Relaxed structures: CaMg on amorphous Al2O3

The learned potential PET-MAD made the oxide and the electrode by melting and quenching. DFT then relaxed the atoms toward forces of 0.1 eV/Å.

A periodic stack of oxide and electrode (Al58Ca18Mg18O87), relaxed in r2SCAN:
181
Lattice="10.5 0 0 0 10.5 0 0 0 26.9867" pbc="T T T"
Al 2.797 6.24 0.119
O 6.159 3.816 0.239
O 9.005 4.672 0.222
O 6.391 6.305 0.403
Al 0.32 0.835 0.467
Al 5.67 2.122 0.479
O 2.985 4.536 0.539
O 3.916 1.726 0.561
O 1.678 10.176 0.746
Al 3.504 10.469 0.703
Al 2.658 2.934 0.873
O 1.01 6.426 0.907
Al 5.63 7.898 1.01
Al 1.077 8.267 0.989
Al 7.418 5.038 1.187
O 9.713 8.512 1.225
O 4.001 7.076 1.341
Al 10.115 5.527 1.38
O 4.868 9.699 1.516
O 10.159 1.508 1.966
O 6.16 1.552 2.083
O 8.653 6.268 2.147
O 6.565 8.098 2.481
O 2.276 2.761 2.608
Al 8.414 8.269 2.587
O 8.093 10.103 2.572
Al 6.269 10.198 2.634
O 0.216 4.494 2.672
O 1.873 8.291 2.662
O 7.251 4.329 2.812
Al 0.504 2.774 2.884
Al 3.306 7.145 2.976
Al 6.489 2.812 3.301
Al 9.202 0.794 3.416
O 2.649 5.576 3.432
Al 3.124 3.888 3.759
Al 8.113 5.799 3.929
O 7.799 1.851 4.092
O 4.797 3.147 4.085
Al 1.037 8.807 4.138
Al 0.806 5.412 4.221
O 8.246 7.641 4.216
O 5.974 9.783 4.326
O 10.162 9.926 4.285
O 10.482 2.045 4.359
O 4.299 7.661 4.375
Al 6.392 7.843 4.546
O 9.55 5.194 4.827
O 0.847 7.152 4.849
O 6.551 5.961 4.874
O 1.763 4.026 5.05
O 2.173 9.517 5.279
Al 3.432 8.349 5.747
Al 0.958 2.504 5.782
O 3.006 1.916 5.903
Al 7.687 1.939 5.874
Al 4.649 2.569 5.853
Al 5.862 10.059 6.058
Al 10.044 10.271 6.081
O 5.959 1.38 6.175
O 7.693 3.656 6.195
O 6.524 8.403 6.326
Al 6.47 4.998 6.406
O 8.56 0.575 6.454
O 0.838 0.875 6.641
O 4.904 4.122 6.636
Al 9.316 4.742 6.554
Al 2.607 0.333 6.698
Al 0.722 7.357 6.675
O 4.204 9.688 6.668
O 10.356 3.31 6.92
O 2.547 7.37 6.965
O 10.277 8.799 6.996
Ca 2.826 5.036 7.291
O 7.885 5.818 7.334
O 0.094 5.887 7.347
Al 6.838 7.356 7.818
Ca 0.175 1.95 8.689
Mg 9.202 9.12 8.727
Ca 3.747 8.473 8.827
Ca 9.457 5.851 9.397
Mg 3.423 1.704 9.64
Ca 7.024 1.032 9.984
Ca 5.524 4.93 9.968
Mg 2.083 4.418 10.536
Mg 6.856 8.246 10.519
Ca 0.219 9.013 11.814
Mg 3.499 6.855 12.08
Ca 9.731 2.489 12.375
Ca 4.222 10.09 12.37
Mg 5.847 2.706 12.675
Mg 2.653 2.518 12.8
Mg 0.696 5.491 13.128
Ca 7.683 6.337 13.138
Mg 7.532 10.3 13.315
Mg 1.571 0.279 14.594
Ca 4.051 4.914 14.743
Mg 2.055 7.833 14.741
Mg 5.153 8.121 14.923
Mg 9.539 8.638 14.942
Mg 4.46 1.547 15.288
Ca 7.697 3.455 15.373
Mg 1.07 3.202 15.515
Mg 9.515 0.935 16.099
Mg 10.334 5.901 16.096
Mg 6.965 9.982 16.567
Ca 3.467 9.578 17.473
Ca 7.079 6.665 17.644
Ca 10.398 8.848 18.123
Ca 2.68 5.879 18.206
Ca 6.096 2.2 18.43
Ca 9.908 3.498 18.464
O 3.493 7.896 19.133
O 1.869 9.981 19.12
O 6.516 7.438 19.806
O 0.411 2.234 20.053
O 9.904 9.959 20.07
Al 0.827 0.52 20.151
O 2.044 5.208 20.231
Al 4.81 7.446 20.209
Al 6.248 4.76 20.25
Al 2.567 8.935 20.401
O 5.856 3.02 20.454
O 4.638 5.658 20.532
Al 0.528 6.185 20.451
O 9.449 7.185 20.925
Al 7.664 7.099 21.091
O 1.606 7.674 21.267
O 4.226 8.849 21.309
Al 3.292 4.719 21.419
Al 9.483 8.919 21.361
O 1.757 0.028 21.636
Al 0.565 3.089 21.588
O 7.029 5.646 21.841
O 2.285 3.222 21.912
O 0.033 4.803 21.913
O 7.127 0.962 22.033
O 7.758 8.675 21.967
Al 5.855 2.326 22.074
O 10.131 1.858 22.637
O 4.578 3.729 22.618
O 4.425 1.124 22.662
Al 4.267 9.814 22.808
O 3.145 5.834 22.909
Al 2.237 7.327 22.88
O 10.108 9.497 22.864
O 7.239 3.169 22.972
Al 7.198 9.984 22.968
Al 3.279 2.433 23.148
Al 0.816 0.377 23.167
Al 8.415 1.859 23.175
Al 7.2 4.854 23.404
Al 10.426 5.407 23.558
O 3.106 8.692 23.672
O 0.688 7.011 23.76
O 5.724 9.59 23.887
O 1.867 1.591 23.992
Al 4.126 4.925 24.124
O 8.146 0.329 24.206
O 8.754 5.242 24.201
Al 10.355 8.53 24.328
O 5.913 5.046 24.583
O 3.238 3.474 24.706
O 1.022 9.806 24.789
O 0.466 4.249 24.87
O 8.737 2.596 25.098
Al 1.628 2.917 25.159
Al 2.556 9.125 25.319
O 9.156 8.11 25.425
Al 9.285 4.165 25.552
O 3.954 5.959 25.692
Al 5.731 9.928 25.673
Al 8.126 1.135 25.765
O 3.967 9.965 26
O 6.385 1.058 26.199
Al 5.478 5.251 26.313
O 2.159 7.916 26.497
O 9.281 0.221 26.717
O 6.772 8.915 26.742
O 1.276 2.281 26.814
Al 8.652 8.976 26.793

A periodic stack of oxide and electrode (Al58Ca18Mg18O87), relaxed in r2SCAN:
181
Lattice="10.5 0 0 0 10.5 0 0 0 26.8958" pbc="T T T"
O 4.653 2.3 0.098
O 6.023 10.271 0.146
O 4.034 5.205 0.207
O 10.283 7.303 0.191
Al 5.891 8.582 0.348
O 6.887 4.046 0.381
Al 5.204 3.92 0.585
O 0.466 1.55 0.718
O 7.587 8.027 0.722
Al 0.631 3.319 0.901
Al 5.748 1.163 1.066
Al 2.507 5.136 1.134
O 4.469 8.292 1.284
O 0.523 9.496 1.26
Al 7.982 3.436 1.579
O 7.431 1.668 1.664
O 2.231 3.501 1.773
O 9.732 3.831 1.856
O 1.745 6.508 1.909
Al 0.363 7.755 1.943
Al 0.748 0.49 2.186
O 4.869 3.852 2.357
Al 7.754 7.575 2.461
O 4.735 1.202 2.555
O 6.199 6.726 2.627
O 9.335 6.808 2.623
Al 3.438 2.59 2.736
Al 8.116 0.496 2.84
Al 4.652 7.607 2.83
O 2.311 0.872 2.899
O 7.671 4.486 2.986
O 7.634 9.259 3.129
O 9.848 0.682 3.224
Al 5.985 5.016 3.155
Al 9.417 5.088 3.404
Al 3.778 0.08 3.549
O 3.795 6.238 3.511
Al 2.005 6.495 3.723
O 1.035 8.08 3.7
O 4.358 8.95 3.998
O 0.601 5.334 4.072
O 7.7 1.183 4.381
O 2.978 3.078 4.425
O 5.803 5.115 4.864
O 7.636 7.201 4.925
Al 7.745 8.894 4.948
Al 9.415 0.871 5.135
O 3.97 0.714 5.192
O 8.925 4.783 5.289
Al 0.408 8.723 5.259
O 9.333 9.544 5.257
O 10.394 2.335 5.382
Al 1.53 2.916 5.517
Al 4.198 5.791 5.503
O 2.444 6.231 5.496
Al 7.348 5.644 5.658
Al 4.086 2.509 5.778
Al 0.769 5.82 5.832
Al 4.827 8.934 5.802
O 6.421 9.761 5.794
O 1.303 10.096 5.811
Al 6.87 1.027 5.925
O 5.766 2.331 6.338
O 4.827 7.252 6.294
O 0.182 7.365 6.383
Al 2.733 0.222 6.498
Al 9.597 3.595 6.585
O 0.923 4.237 6.599
O 4.12 4.235 6.59
O 8.438 1.121 6.71
O 2.556 2.024 6.748
O 3.775 9.475 7.132
O 6.924 5.059 7.244
Al 5.687 3.829 7.535
Mg 4.014 7.739 8.171
Ca 2.532 3.828 8.382
Ca 0.18 8.023 8.562
Ca 8.692 1.23 8.833
Mg 8.143 4.932 8.821
Mg 7.445 8.105 9.378
Mg 5.778 2.764 10.114
Mg 1.5 0.902 10.206
Mg 5.114 5.809 10.269
Mg 2.106 6.173 10.649
Ca 9.915 3.49 11.378
Mg 9.609 9.895 11.522
Mg 2.946 3.478 11.81
Mg 9.852 6.858 11.841
Mg 4.397 0.787 11.99
Mg 2.147 8.788 12.079
Ca 6.468 8.097 12.589
Mg 6.047 4.146 12.79
Mg 1.232 0.957 13.394
Ca 7.625 1.329 14.076
Mg 8.294 5.551 14.218
Ca 3.646 6.086 14.274
Mg 3.82 2.562 14.728
Ca 0.65 3.911 14.834
Ca 3.899 9.698 14.763
Ca 10.171 8.652 14.859
Mg 6.754 7.786 16.141
Ca 6.246 4.254 16.443
Mg 1.717 0.87 16.66
Ca 5.565 0.446 17.623
Ca 9.458 5.771 17.588
Ca 9.282 2.202 17.691
Ca 2.46 8.086 17.71
Ca 2.674 4.056 17.919
Ca 9.01 8.988 18.692
Ca 5.842 6.502 19.372
Al 7.374 3.869 19.641
O 8.825 2.873 19.807
O 3.918 7.724 19.763
O 1.306 7.869 19.82
O 5.431 10.402 19.828
O 2.107 5.091 19.981
Al 2.554 6.727 20.387
O 6.099 2.735 20.539
Al 4.248 9.313 20.53
O 0.785 2.331 20.616
O 2.658 10.203 20.617
Al 8.943 6.534 20.729
O 10.263 10.365 20.656
Al 6.357 0.998 20.848
O 3.172 2.695 20.777
Al 1.138 9.273 20.801
O 8.372 8.268 20.9
Al 9.574 1.845 21.017
Al 1.681 3.801 21.048
O 7.535 5.377 21.021
O 8.046 0.725 21.151
Al 2.146 1.293 21.162
Al 4.657 3.429 21.297
O 4.922 5.154 21.301
Al 8.85 9.739 21.654
O 2.565 6.833 22.186
O 4.672 8.801 22.158
Al 6.375 5.203 22.347
O 5.654 0.804 22.434
O 9.836 6.384 22.374
O 0.887 8.832 22.506
O 9.731 2.439 22.739
O 1.592 0.953 22.819
O 1.676 3.885 22.839
Al 0.92 7.112 22.863
O 4.451 3.211 23.091
Al 4.102 7.289 23.099
O 6.88 3.679 23.172
O 5.941 6.686 23.253
O 9.217 10.012 23.346
Al 5.049 9.966 23.576
Al 5.814 2.112 23.681
Al 0.498 10.211 23.694
Al 0.912 2.381 23.767
Al 8.432 3.039 23.806
Al 3.136 4.073 23.902
Al 9.424 5.938 24.097
O 6.681 9.356 24.25
O 3.701 5.746 24.324
O 3.846 8.68 24.394
O 7.488 1.63 24.454
O 0.599 6.47 24.484
Al 6.723 7.599 24.521
O 4.707 0.947 24.615
O 9.216 4.335 24.624
Al 8.084 10.469 24.667
O 0.2 1.172 24.895
O 8.398 7.205 24.946
O 2.485 2.796 24.986
O 0.956 9.268 25.146
Al 2.628 9.045 25.653
Al 3.523 1.532 25.77
Al 4.084 6.504 25.898
O 5.635 7.358 25.91
O 9.05 9.896 26.076
Al 0.996 6.458 26.175
O 2.555 7.34 26.269
Al 0.406 0.118 26.385
O 2.617 0.158 26.373
Al 8.906 8.161 26.449
O 1.189 4.807 26.825

A periodic stack of oxide and electrode (Al58Ca18Mg18O87), relaxed in r2SCAN:
181
Lattice="10.5 0 0 0 10.5 0 0 0 26.9941" pbc="T T T"
O 1.687 1.612 0.007
Al 3.527 1.276 0.25
O 4.369 2.83 0.231
O 5.5 7.513 0.338
Al 1.797 5.62 0.486
Al 4.242 8.793 0.635
Al 9.672 9.857 0.645
O 4.884 10.428 0.553
Al 9.018 5.427 0.679
Al 5.959 3.229 0.818
O 8.372 3.721 0.874
O 1.014 9.751 0.919
Al 6.572 0.019 0.982
O 9.682 1.058 1.138
O 6.864 1.739 1.111
O 0.171 5.083 1.053
O 1.954 7.239 1.28
O 7.982 6.597 1.439
Al 1.07 1.004 1.626
Al 6.231 6.391 1.565
O 5.498 4.766 1.749
Al 8.508 2.169 1.826
O 2.366 4.631 2.006
O 9.414 8.709 1.95
O 2.942 1.181 2.052
O 3.924 8.783 2.411
O 6.738 9.53 2.478
Al 0.732 4.256 2.593
Al 3.94 4.699 2.692
Al 7.935 8.078 2.75
O 0.622 2.518 2.801
Al 2.679 7.568 2.84
O 6.402 7.104 3.187
O 0.45 0.086 3.409
Al 10.452 8.935 3.376
O 7.993 2.112 3.454
O 3.82 6.316 3.469
Al 5.219 9.53 3.463
Al 3.592 1.713 3.578
O 5.125 0.789 3.85
O 4.201 3.425 3.889
O 0.014 5.028 3.915
O 1.416 8.006 4.004
O 8.98 8.269 4.244
Al 0.702 1.546 4.333
Al 6.736 1.481 4.438
Al 5.199 6.904 4.469
O 2.405 1.466 4.829
O 5.058 8.586 4.949
O 7.377 0.173 5.416
O 5.681 5.524 5.436
Al 4.915 3.876 5.528
O 6.302 2.763 5.62
Al 10.172 5.044 5.584
O 10.159 1.742 5.748
Al 1.514 7.536 5.78
Al 9.068 7.988 5.981
O 8.498 4.62 6.096
O 10.384 6.805 6.081
Al 8.841 0.65 6.246
O 2.653 6.38 6.356
O 0.868 4.055 6.487
O 7.535 7.368 6.535
Al 7.099 5.695 6.576
O 9.576 9.575 6.64
Ca 2.991 0.492 6.753
O 3.782 3.742 6.82
O 1.764 8.957 6.805
Al 7.544 3.235 6.872
Ca 6.261 9.245 6.864
Al 2.386 4.815 7.208
O 8.195 1.745 7.499
Al 0.276 2.56 7.473
O 6.6 4.46 7.731
O 1.112 0.947 7.853
Al 0.469 9.691 7.895
Ca 2.845 7.602 8.573
Ca 4.774 4.069 9.021
Ca 8.314 1.488 9.796
Ca 0.202 4.93 9.789
Ca 1.547 1.133 10.234
Mg 9.94 8.624 10.184
Ca 6.181 9.047 10.847
Mg 4.827 1.758 11.583
Mg 7.007 3.909 11.78
Mg 2.713 4.214 11.911
Mg 8.778 6.624 12.222
Mg 5.22 6.298 12.458
Ca 1.903 7.882 12.583
Mg 9.924 3.088 12.804
Mg 9.728 10.23 12.843
Mg 7.215 1.361 13.723
Mg 4.562 9.905 13.714
Mg 2.266 1.696 13.867
Mg 4.536 3.841 14.311
Mg 7.15 8.291 14.265
Mg 1.283 4.733 14.79
Ca 7.654 4.694 14.998
Ca 4.181 7.005 15.599
Mg 5.069 1.453 15.961
Ca 9.995 1.937 15.98
Ca 9.963 7.684 16.24
Mg 2.418 10.096 16.286
Mg 7.336 10.183 16.68
Ca 3.029 3.439 17.695
O 9.014 6.89 18.02
Ca 6.824 6.8 18.308
Ca 6.774 2.893 18.614
Mg 4.829 10.33 18.618
Al 10.352 3.773 18.742
Ca 2.759 7.674 18.959
Ca 0.368 0.145 19.213
Al 9.766 6.91 19.55
O 0.558 8.151 19.728
O 0.142 5.318 19.839
O 0.108 2.451 20.09
O 2.477 3.739 20.051
Al 4.244 4.412 20.39
O 6.698 5.956 20.413
O 8.864 0.335 20.514
O 7.883 3.291 20.666
O 8.618 7.709 20.732
O 1.921 0.622 20.835
Al 9.086 2.034 20.928
Al 1.848 2.368 21.062
Al 1.474 5.083 21.079
Al 3.432 10.22 21.14
O 3.239 5.785 21.191
O 2.702 8.479 21.259
Al 0.961 8.202 21.438
Al 8.731 9.364 21.423
Al 7.021 4.601 21.491
Al 7.033 7.201 21.663
O 5.412 3.92 21.832
O 0.95 6.56 22.086
O 1.097 3.67 22.223
Al 3.565 7.212 22.232
O 5.288 7.573 22.23
O 3.289 2.422 22.291
O 7.242 9.019 22.326
O 10.354 9.291 22.258
O 9.33 2.023 22.673
O 7.589 5.823 22.81
O 4.069 10.085 22.864
Al 4.986 2.576 22.973
Al 5.603 9.189 22.995
O 6.438 1.633 23.389
Al 2.512 3.486 23.562
Al 10.247 3.216 23.651
Al 8.103 1.394 23.846
O 9.948 4.938 23.871
Al 0.72 6.191 23.874
O 2.982 7.706 23.87
O 2.244 5.211 23.976
O 9.921 7.469 24.051
Al 10.357 9.26 24.068
Al 8.616 6.196 24.282
O 8.755 10.228 24.306
O 1.222 2.51 24.414
O 4.144 3.346 24.377
Al 3.406 9.497 24.611
O 1.388 10.004 24.556
O 5.277 8.928 24.754
O 8.795 2.619 24.966
O 4.857 6.002 25.058
Al 3.049 6.354 25.121
O 7.494 7.515 25.084
Al 1.731 1.099 25.326
O 3.437 0.65 25.468
Al 5.784 7.396 25.489
Al 8.293 9.004 25.543
Al 4.557 4.22 25.83
O 8.623 5.378 25.948
O 1.318 6.72 25.865
Al 8.043 3.722 26.04
O 10.021 8.883 26.127
O 6.323 3.919 26.202
O 3.088 8.61 26.318
O 3.165 5.134 26.514
Al 1.345 8.339 26.832
O 7.834 9.839 26.991
